Relaxed surfaces of WO3 (P63cm)

Miller indices refer to the conventional cell with roughly a = 7.4 Å, c = 7.8 Å. A slab's termination, or an adsorbate's site, needn't be the most stable one. Unless it was free, the lattice is the bulk crystal's, which may come from another functional.

A (11-20) slab with H2O added as an adsorbate (2 H, 37 O and 12 W atoms), relaxed in r2SCAN+U with the first 16 atoms held:
51
Lattice="7.6632 0 0 0 12.7979 0 0 0 22.1879" pbc="T T F"
O 6.767 6.546 5.46
O 1.209 2.899 6.018
O 4.838 10.271 6.048
W 6.768 6.55 7.139
O 0.511 5.172 7.473
O 5.558 7.95 7.515
W 0.906 3.34 7.618
O 5.551 5.175 7.612
O 0.518 7.871 7.618
W 5.145 9.901 7.665
O 6.98 10.111 7.746
O 6.779 2.985 7.766
O 3.15 3.631 7.818
O 2.886 9.453 7.807
W 4.871 3.422 8.293
W 1.154 9.533 8.252
O 1.282 1.497 8.483
O 1.293 11.485 8.548
O 4.807 11.54 8.525
O 4.792 1.603 8.588
O 6.884 0.113 9.629
W 1.297 0.142 9.72
O 1.191 3.809 9.727
O 4.922 9.186 9.739
W 5.131 0.127 9.954
O 4.903 3.898 9.965
O 1.099 9.182 9.952
O 3.05 0.14 10.05
O 0.934 1.572 11.098
O 5.114 11.49 11.148
O 5.128 1.513 11.17
O 0.98 11.531 11.169
W 1.013 3.4 11.426
W 4.974 9.528 11.437
O 6.921 3.688 11.687
O 2.98 2.967 11.927
O 6.704 9.448 11.89
W 4.755 3.358 12.024
O 1.719 5.183 12.024
W 1.304 9.903 12.025
O 3.143 10.109 11.957
O 4.338 7.865 12.068
O 4.343 5.176 12.218
O 1.715 7.949 12.179
W 2.918 6.543 12.536
O 0.812 2.917 13.644
O 5.2 2.899 13.608
O 0.991 10.277 13.644
H 7.558 2.755 13.918
H 1.376 2.232 14.024
O 2.903 6.513 14.218

A (11-20) slab with H2O added as an adsorbate (2 H, 37 O and 12 W atoms), relaxed in r2SCAN+U with the first 16 atoms held:
51
Lattice="7.6632 0 0 0 12.7979 0 0 0 22.1879" pbc="T T F"
O 6.767 6.546 5.46
O 1.209 2.899 6.018
O 4.838 10.271 6.048
W 6.768 6.55 7.139
O 0.511 5.172 7.473
O 5.558 7.95 7.515
W 0.906 3.34 7.618
O 5.551 5.175 7.612
O 0.518 7.871 7.618
W 5.145 9.901 7.665
O 6.98 10.111 7.746
O 6.779 2.985 7.766
O 3.15 3.631 7.818
O 2.886 9.453 7.807
W 4.871 3.422 8.293
W 1.154 9.533 8.252
O 1.312 1.448 8.432
O 4.823 11.545 8.533
O 4.812 1.585 8.604
O 1.305 11.462 8.57
O 6.915 0.097 9.626
W 1.328 0.169 9.712
O 1.169 3.715 9.724
O 4.937 9.184 9.736
W 5.163 0.134 9.937
O 4.835 3.911 9.944
O 1.102 9.151 9.949
O 3.087 0.146 10.073
O 1.006 1.528 11.071
O 5.136 11.472 11.146
O 5.208 1.504 11.187
O 1.01 11.501 11.195
W 5.004 9.543 11.428
W 1.126 3.394 11.503
O 6.898 3.747 11.543
H 3.102 1.834 11.823
O 3.112 2.802 11.827
O 1.877 5.126 11.886
O 6.739 9.429 11.868
O 3.165 10.039 11.944
W 5.118 3.4 12.029
W 1.307 9.887 12.006
O 4.405 7.814 12.057
O 1.76 7.876 12.158
O 4.439 5.08 12.266
W 2.999 6.558 12.506
O 0.868 3.007 13.348
O 5.381 2.859 13.618
O 1.008 10.21 13.637
H 0.074 2.816 13.857
O 2.963 6.5 14.185

A (11-20) slab with H2O added as an adsorbate (2 H, 37 O and 12 W atoms), relaxed in r2SCAN+U with the first 16 atoms held:
51
Lattice="7.6632 0 0 0 12.7979 0 0 0 22.1879" pbc="T T F"
O 6.767 6.546 5.46
O 1.209 2.899 6.018
O 4.838 10.271 6.048
W 6.768 6.55 7.139
O 0.511 5.172 7.473
O 5.558 7.95 7.515
W 0.906 3.34 7.618
O 5.551 5.175 7.612
O 0.518 7.871 7.618
W 5.145 9.901 7.665
O 6.98 10.111 7.746
O 6.779 2.985 7.766
O 3.15 3.631 7.818
O 2.886 9.453 7.807
W 4.871 3.422 8.293
W 1.154 9.533 8.252
O 1.295 1.512 8.492
O 1.289 11.484 8.542
O 4.825 11.568 8.506
O 4.79 1.606 8.58
O 6.895 0.139 9.625
W 1.308 0.14 9.722
O 1.109 3.869 9.722
O 4.819 9.264 9.748
W 5.142 0.111 9.941
O 1.145 9.165 9.947
O 3.06 0.127 10.044
O 4.937 3.882 9.97
O 0.961 1.576 11.095
O 0.981 11.518 11.141
O 5.145 11.502 11.136
O 5.118 1.517 11.179
W 1.044 3.409 11.397
W 5.018 9.508 11.473
O 6.789 9.33 11.65
O 2.94 2.947 11.942
O 6.994 3.608 11.878
O 4.37 7.836 12.039
W 1.303 9.864 11.964
O 3.116 10.098 11.983
W 4.734 3.292 12.061
O 1.722 5.143 12.08
O 1.746 7.905 12.144
O 4.343 5.135 12.21
W 2.955 6.522 12.534
O 0.797 10.198 13.562
O 5.323 10.168 13.62
O 5.054 2.856 13.664
H 6.263 10.323 13.82
H 4.806 10.909 13.952
O 2.957 6.54 14.215

A (11-20) slab with H2O added as an adsorbate (2 H, 37 O and 12 W atoms), relaxed in r2SCAN+U with the first 16 atoms held:
51
Lattice="7.6632 0 0 0 12.7979 0 0 0 22.1879" pbc="T T F"
O 6.767 6.546 5.46
O 1.209 2.899 6.018
O 4.838 10.271 6.048
W 6.768 6.55 7.139
O 0.511 5.172 7.473
O 5.558 7.95 7.515
W 0.906 3.34 7.618
O 5.551 5.175 7.612
O 0.518 7.871 7.618
W 5.145 9.901 7.665
O 6.98 10.111 7.746
O 6.779 2.985 7.766
O 3.15 3.631 7.818
O 2.886 9.453 7.807
W 4.871 3.422 8.293
W 1.154 9.533 8.252
O 1.281 1.495 8.479
O 1.291 11.484 8.546
O 4.809 11.541 8.524
O 4.793 1.604 8.583
O 6.884 0.118 9.63
W 1.297 0.144 9.719
O 1.222 3.808 9.721
O 4.922 9.188 9.739
O 3.051 0.136 10.045
W 5.13 0.126 9.954
O 4.889 3.893 9.968
O 1.099 9.182 9.951
O 0.943 1.576 11.092
O 5.116 11.493 11.147
O 5.123 1.515 11.165
O 0.978 11.532 11.167
W 1.013 3.406 11.42
W 4.973 9.529 11.437
O 6.924 3.708 11.641
O 6.704 9.45 11.889
O 2.983 2.962 11.97
W 4.75 3.363 12.019
O 1.719 5.181 12.03
W 1.304 9.905 12.024
O 3.142 10.112 11.954
O 4.338 7.868 12.067
O 4.342 5.181 12.211
O 1.714 7.95 12.177
W 2.916 6.545 12.536
O 0.735 2.905 13.625
O 5.263 2.916 13.588
O 0.992 10.279 13.643
H 7.457 2.787 13.841
H 1.235 2.181 14.014
O 2.906 6.519 14.218

A (11-20) slab with NH3 added as an adsorbate (3 H, 1 N, 36 O and 12 W atoms), relaxed in r2SCAN+U with the first 16 atoms held:
52
Lattice="7.6632 0 0 0 12.7979 0 0 0 22.1879" pbc="T T F"
O 6.767 6.546 5.46
O 1.209 2.899 6.018
O 4.838 10.271 6.048
W 6.768 6.55 7.139
O 0.511 5.172 7.473
O 5.558 7.95 7.515
W 0.906 3.34 7.618
O 5.551 5.175 7.612
O 0.518 7.871 7.618
W 5.145 9.901 7.665
O 6.98 10.111 7.746
O 6.779 2.985 7.766
O 3.15 3.631 7.818
O 2.886 9.453 7.807
W 4.871 3.422 8.293
W 1.154 9.533 8.252
O 1.279 1.496 8.493
O 1.297 11.487 8.544
O 4.804 11.536 8.528
O 4.788 1.601 8.595
O 6.882 0.11 9.625
W 1.294 0.134 9.719
O 1.167 3.813 9.726
O 4.921 9.181 9.742
W 5.13 0.133 9.958
O 4.924 3.909 9.957
O 1.099 9.185 9.952
O 3.045 0.14 10.061
O 0.914 1.568 11.117
O 5.113 11.488 11.15
O 5.141 1.507 11.176
O 0.969 11.532 11.168
W 0.999 3.384 11.432
W 4.971 9.532 11.438
O 6.902 3.678 11.722
O 2.999 2.99 11.823
O 6.702 9.446 11.892
W 4.762 3.373 12.02
O 1.712 5.186 12.041
W 1.3 9.904 12.027
O 3.135 10.114 11.952
O 4.328 7.874 12.079
O 4.339 5.192 12.216
O 1.707 7.952 12.185
W 2.909 6.544 12.539
O 5.095 2.908 13.627
O 0.99 10.281 13.646
N 0.998 2.891 13.7
H 1.475 2.012 13.874
H 0.047 2.813 14.054
H 1.475 3.607 14.24
O 2.887 6.497 14.225

A (11-20) slab with NH3 added as an adsorbate (3 H, 1 N, 36 O and 12 W atoms), relaxed in r2SCAN+U with the first 16 atoms held:
52
Lattice="7.6632 0 0 0 12.7979 0 0 0 22.1879" pbc="T T F"
O 6.767 6.546 5.46
O 1.209 2.899 6.018
O 4.838 10.271 6.048
W 6.768 6.55 7.139
O 0.511 5.172 7.473
O 5.558 7.95 7.515
W 0.906 3.34 7.618
O 5.551 5.175 7.612
O 0.518 7.871 7.618
W 5.145 9.901 7.665
O 6.98 10.111 7.746
O 6.779 2.985 7.766
O 3.15 3.631 7.818
O 2.886 9.453 7.807
W 4.871 3.422 8.293
W 1.154 9.533 8.252
O 1.279 1.496 8.498
O 1.298 11.486 8.537
O 4.813 11.539 8.534
O 4.79 1.6 8.604
O 6.887 0.112 9.631
W 1.298 0.125 9.717
O 1.148 3.808 9.743
O 4.94 9.189 9.744
O 4.922 3.926 9.945
W 5.135 0.141 9.965
O 1.107 9.182 9.952
O 3.049 0.142 10.063
O 0.924 1.541 11.13
O 5.158 1.527 11.188
O 0.991 11.519 11.162
O 5.127 11.498 11.155
W 1.252 3.329 11.437
W 4.995 9.534 11.441
O 3.027 3.035 11.667
O 6.89 3.65 11.828
O 6.725 9.453 11.896
W 5.048 3.408 12.036
W 1.327 9.896 12.032
O 3.164 10.115 11.96
O 1.736 5.218 12.058
O 4.37 7.868 12.074
O 4.39 5.161 12.24
O 1.752 7.957 12.201
W 2.953 6.538 12.551
O 4.994 2.857 13.647
O 1.015 10.282 13.649
N 1.113 2.9 13.709
H 1.389 1.943 13.904
H 0.167 3.026 14.057
H 1.729 3.507 14.241
O 2.939 6.496 14.237

A (11-20) slab with NH3 added as an adsorbate (3 H, 1 N, 36 O and 12 W atoms), relaxed in r2SCAN+U with the first 16 atoms held:
52
Lattice="7.6632 0 0 0 12.7979 0 0 0 22.1879" pbc="T T F"
O 6.767 6.546 5.46
O 1.209 2.899 6.018
O 4.838 10.271 6.048
W 6.768 6.55 7.139
O 0.511 5.172 7.473
O 5.558 7.95 7.515
W 0.906 3.34 7.618
O 5.551 5.175 7.612
O 0.518 7.871 7.618
W 5.145 9.901 7.665
O 6.98 10.111 7.746
O 6.779 2.985 7.766
O 3.15 3.631 7.818
O 2.886 9.453 7.807
W 4.871 3.422 8.293
W 1.154 9.533 8.252
O 1.299 1.516 8.498
O 4.824 11.571 8.513
O 4.786 1.608 8.583
O 1.291 11.487 8.55
O 6.894 0.15 9.62
W 1.308 0.142 9.726
O 1.111 3.878 9.726
O 4.877 9.267 9.748
W 5.144 0.11 9.942
O 1.119 9.154 9.94
O 4.938 3.885 9.969
O 3.058 0.123 10.058
O 0.958 1.584 11.1
O 5.167 11.511 11.148
O 5.117 1.522 11.181
O 0.955 11.534 11.152
W 1.043 3.414 11.399
W 5.036 9.512 11.487
O 6.815 9.355 11.716
O 3.102 10.08 11.843
O 2.941 2.953 11.943
O 6.993 3.617 11.879
W 1.293 9.876 11.958
W 4.734 3.295 12.058
O 1.723 5.146 12.098
O 4.392 7.85 12.072
O 1.757 7.899 12.146
O 4.345 5.143 12.205
W 2.956 6.524 12.54
O 0.944 10.211 13.595
O 5.055 2.865 13.663
N 5.128 10.255 13.673
H 4.642 11.141 13.762
H 6.095 10.388 13.959
O 2.969 6.555 14.225
H 4.692 9.605 14.32

A (11-20) slab (36 O and 12 W atoms), relaxed in r2SCAN+U with the first 16 atoms held:
48
Lattice="7.6632 0 0 0 12.7979 0 0 0 22.1879" pbc="T T F"
O 6.767 6.546 5.46
O 1.209 2.899 6.018
O 4.838 10.271 6.048
W 6.768 6.55 7.139
O 0.511 5.172 7.473
O 5.558 7.95 7.515
W 0.906 3.34 7.618
O 5.551 5.175 7.612
O 0.518 7.871 7.618
W 5.145 9.901 7.665
O 6.98 10.111 7.746
O 6.779 2.985 7.766
O 3.15 3.631 7.818
O 2.886 9.453 7.807
W 4.871 3.422 8.293
W 1.154 9.533 8.252
O 1.285 1.518 8.501
O 1.291 11.494 8.546
O 4.817 11.542 8.528
O 4.79 1.6 8.589
O 6.887 0.136 9.642
W 1.301 0.137 9.73
O 1.106 3.884 9.723
O 4.928 9.188 9.742
O 3.055 0.136 10.048
W 5.133 0.134 9.961
O 4.937 3.884 9.967
O 1.1 9.187 9.95
O 0.958 1.599 11.1
O 5.123 11.495 11.146
O 5.115 1.518 11.188
O 0.987 11.54 11.164
W 1.039 3.422 11.398
W 4.984 9.532 11.44
O 2.945 2.982 11.928
O 6.983 3.63 11.871
O 6.718 9.453 11.882
O 3.15 10.111 11.948
W 1.314 9.901 12.027
W 4.736 3.336 12.071
O 1.718 5.173 12.079
O 4.351 7.869 12.073
O 4.341 5.17 12.215
O 1.728 7.948 12.175
W 2.937 6.548 12.552
O 1.004 10.269 13.643
O 5.042 2.899 13.672
O 2.936 6.544 14.231
